Relaxed crystal structures

Zr2Ni6Rh (C2/m), relaxed in r2SCAN:
{"group": "C2/m", "cell": {"a": 4.635, "b": 8.471, "c": 6.297, "beta": 106.37}, "sites": [["Zr", "4i", 0.3872, 0, 0.7241], ["Ni", "4e", 0.25, 0.25, 0], ["Ni", "8j", 0.1298, 0.1699, 0.3465], ["Rh", "2a", 0, 0, 0]]}

Zr2Ni5Rh (Amm2), relaxed in r2SCAN:
{"group": "Amm2", "cell": {"a": 4.294, "b": 5.333, "c": 9.294}, "sites": [["Zr", "2a", 0, 0, 0.3333], ["Zr", "2b", 0.5, 0, 0.6658], ["Rh", "2a", 0, 0, 0.8436], ["Ni", "2b", 0.5, 0, 0.1556], ["Ni", "4d", 0, 0.2333, 0.0802], ["Ni", "4e", 0.5, 0.2638, 0.4263]]}

Zr2RhB6 (Pbam), relaxed in r2SCAN:
{"group": "Pbam", "cell": {"a": 9.018, "b": 11.285, "c": 3.456}, "sites": [["Zr", "4g", 0.8232, 0.0883, 0], ["Zr", "4g", 0.4456, 0.1286, 0], ["Rh", "4g", 0.1425, 0.1782, 0], ["B", "4h", 0.0517, 0.0631, 0.5], ["B", "4h", 0.2513, 0.0774, 0.5], ["B", "4h", 0.2986, 0.2396, 0.5], ["B", "4h", 0.1337, 0.3184, 0.5], ["B", "4h", 0.4789, 0.2889, 0.5], ["B", "4h", 0.1052, 0.4715, 0.5]]}

Zr2RhB5 (R-3m), relaxed in r2SCAN:
{"group": "R-3m", "cell": {"a": 3.174, "c": 56.517}, "sites": [["Zr", "6c", 0, 0, 0.0313], ["Zr", "6c", 0, 0, 0.0945], ["Rh", "6c", 0, 0, 0.1477], ["B", "6c", 0, 0, 0.3333], ["B", "6c", 0, 0, 0.396], ["B", "6c", 0, 0, 0.2705], ["B", "6c", 0, 0, 0.4582], ["B", "6c", 0, 0, 0.2078]]}

Zr4Rh2B11 (R-3m), relaxed in r2SCAN:
{"group": "R-3m", "cell": {"a": 3.179, "c": 58.185}, "sites": [["Zr", "6c", 0, 0, 0.0305], ["Zr", "6c", 0, 0, 0.0917], ["Rh", "6c", 0, 0, 0.1475], ["B", "6c", 0, 0, 0.3334], ["B", "6c", 0, 0, 0.3943], ["B", "6c", 0, 0, 0.2726], ["B", "6c", 0, 0, 0.4544], ["B", "6c", 0, 0, 0.2135], ["B", "3b", 0, 0, 0.5]]}

RhZr2Te6 (P-3m1), relaxed in r2SCAN:
{"group": "P-3m1", "cell": {"a": 4.007, "c": 19.222}, "sites": [["Rh", "1a", 0, 0, 0], ["Zr", "2c", 0, 0, 0.3206], ["Te", "2d", "1/3", "2/3", 0.0678], ["Te", "2d", "1/3", "2/3", 0.7718], ["Te", "2d", "1/3", "2/3", 0.4119]]}

Zr8Rh4B19 (P-3m1), relaxed in r2SCAN:
{"group": "P-3m1", "cell": {"a": 3.177, "c": 37.084}, "sites": [["Zr", "2c", 0, 0, 0.0477], ["Zr", "2c", 0, 0, 0.1434], ["Zr", "2c", 0, 0, 0.2389], ["Zr", "2c", 0, 0, 0.3352], ["Rh", "2c", 0, 0, 0.4156], ["Rh", "2d", "1/3", "2/3", 0.4726], ["B", "1b", 0, 0, 0.5], ["B", "2d", "1/3", "2/3", 0], ["B", "2d", "1/3", "2/3", 0.0956], ["B", "2d", "1/3", "2/3", 0.9044], ["B", "2d", "1/3", "2/3", 0.1912], ["B", "2d", "1/3", "2/3", 0.8088], ["B", "2d", "1/3", "2/3", 0.2869], ["B", "2d", "1/3", "2/3", 0.7132], ["B", "2d", "1/3", "2/3", 0.383], ["B", "2d", "1/3", "2/3", 0.6179]]}

Zr11Rh4B25 (P-3m1), relaxed in r2SCAN:
{"group": "P-3m1", "cell": {"a": 3.174, "c": 47.754}, "sites": [["Zr", "1a", 0, 0, 0], ["Zr", "2c", 0, 0, 0.0743], ["Zr", "2c", 0, 0, 0.1485], ["Zr", "2c", 0, 0, 0.2229], ["Zr", "2c", 0, 0, 0.297], ["Zr", "2c", 0, 0, 0.3719], ["Rh", "2c", 0, 0, 0.4344], ["Rh", "2d", "1/3", "2/3", 0.4787], ["B", "1b", 0, 0, 0.5], ["B", "2d", "1/3", "2/3", 0.0372], ["B", "2d", "1/3", "2/3", 0.9628], ["B", "2d", "1/3", "2/3", 0.1114], ["B", "2d", "1/3", "2/3", 0.8886], ["B", "2d", "1/3", "2/3", 0.1857], ["B", "2d", "1/3", "2/3", 0.8143], ["B", "2d", "1/3", "2/3", 0.26], ["B", "2d", "1/3", "2/3", 0.74], ["B", "2d", "1/3", "2/3", 0.3344], ["B", "2d", "1/3", "2/3", 0.6657], ["B", "2d", "1/3", "2/3", 0.409], ["B", "2d", "1/3", "2/3", 0.5917]]}

Zr7Rh3B16 (R-3m), relaxed in r2SCAN:
{"group": "R-3m", "cell": {"a": 3.174, "c": 187.438}, "sites": [["Zr", "6c", 0, 0, 0.0095], ["Zr", "6c", 0, 0, 0.0284], ["Zr", "6c", 0, 0, 0.0473], ["Zr", "6c", 0, 0, 0.0662], ["Zr", "6c", 0, 0, 0.0851], ["Zr", "6c", 0, 0, 0.104], ["Zr", "6c", 0, 0, 0.1231], ["Rh", "6c", 0, 0, 0.139], ["Rh", "6c", 0, 0, 0.4836], ["Rh", "6c", 0, 0, 0.1722], ["B", "6c", 0, 0, 0.1558], ["B", "6c", 0, 0, 0.3333], ["B", "6c", 0, 0, 0.3523], ["B", "6c", 0, 0, 0.3144], ["B", "6c", 0, 0, 0.3712], ["B", "6c", 0, 0, 0.2955], ["B", "6c", 0, 0, 0.3901], ["B", "6c", 0, 0, 0.2766], ["B", "6c", 0, 0, 0.409], ["B", "6c", 0, 0, 0.2577], ["B", "6c", 0, 0, 0.4279], ["B", "6c", 0, 0, 0.2387], ["B", "6c", 0, 0, 0.4469], ["B", "6c", 0, 0, 0.2198], ["B", "6c", 0, 0, 0.4659], ["B", "6c", 0, 0, 0.201]]}

RhZr2Te6 (R-3m), relaxed in r2SCAN:
{"group": "R-3m", "cell": {"a": 4.008, "c": 58.993}, "sites": [["Rh", "3a", 0, 0, 0], ["Zr", "6c", 0, 0, 0.4415], ["Te", "6c", 0, 0, 0.3554], ["Te", "6c", 0, 0, 0.2553], ["Te", "6c", 0, 0, 0.1379]]}

RhZr2Te6 (C2/m), relaxed in r2SCAN:
{"group": "C2/m", "cell": {"a": 19.402, "b": 3.933, "c": 9.987, "beta": 133.1}, "sites": [["Rh", "2a", 0, 0, 0], ["Zr", "4i", 0.6572, 0, -0.0013], ["Te", "4i", 0.6244, 0, 0.232], ["Te", "4i", 0.3047, 0, 0.2434], ["Te", "4i", 0.9831, 0, 0.2521]]}

RhZr2Te6 (P-3m1), relaxed in r2SCAN:
{"group": "P-3m1", "cell": {"a": 3.997, "c": 38.585}, "sites": [["Rh", "2c", 0, 0, 0.0706], ["Zr", "2c", 0, 0, 0.23], ["Zr", "2c", 0, 0, 0.4097], ["Te", "2d", "1/3", "2/3", 0.9645], ["Te", "2d", "1/3", "2/3", 0.1042], ["Te", "2d", "1/3", "2/3", 0.8162], ["Te", "2d", "1/3", "2/3", 0.2756], ["Te", "2d", "1/3", "2/3", 0.6362], ["Te", "2d", "1/3", "2/3", 0.4556]]}
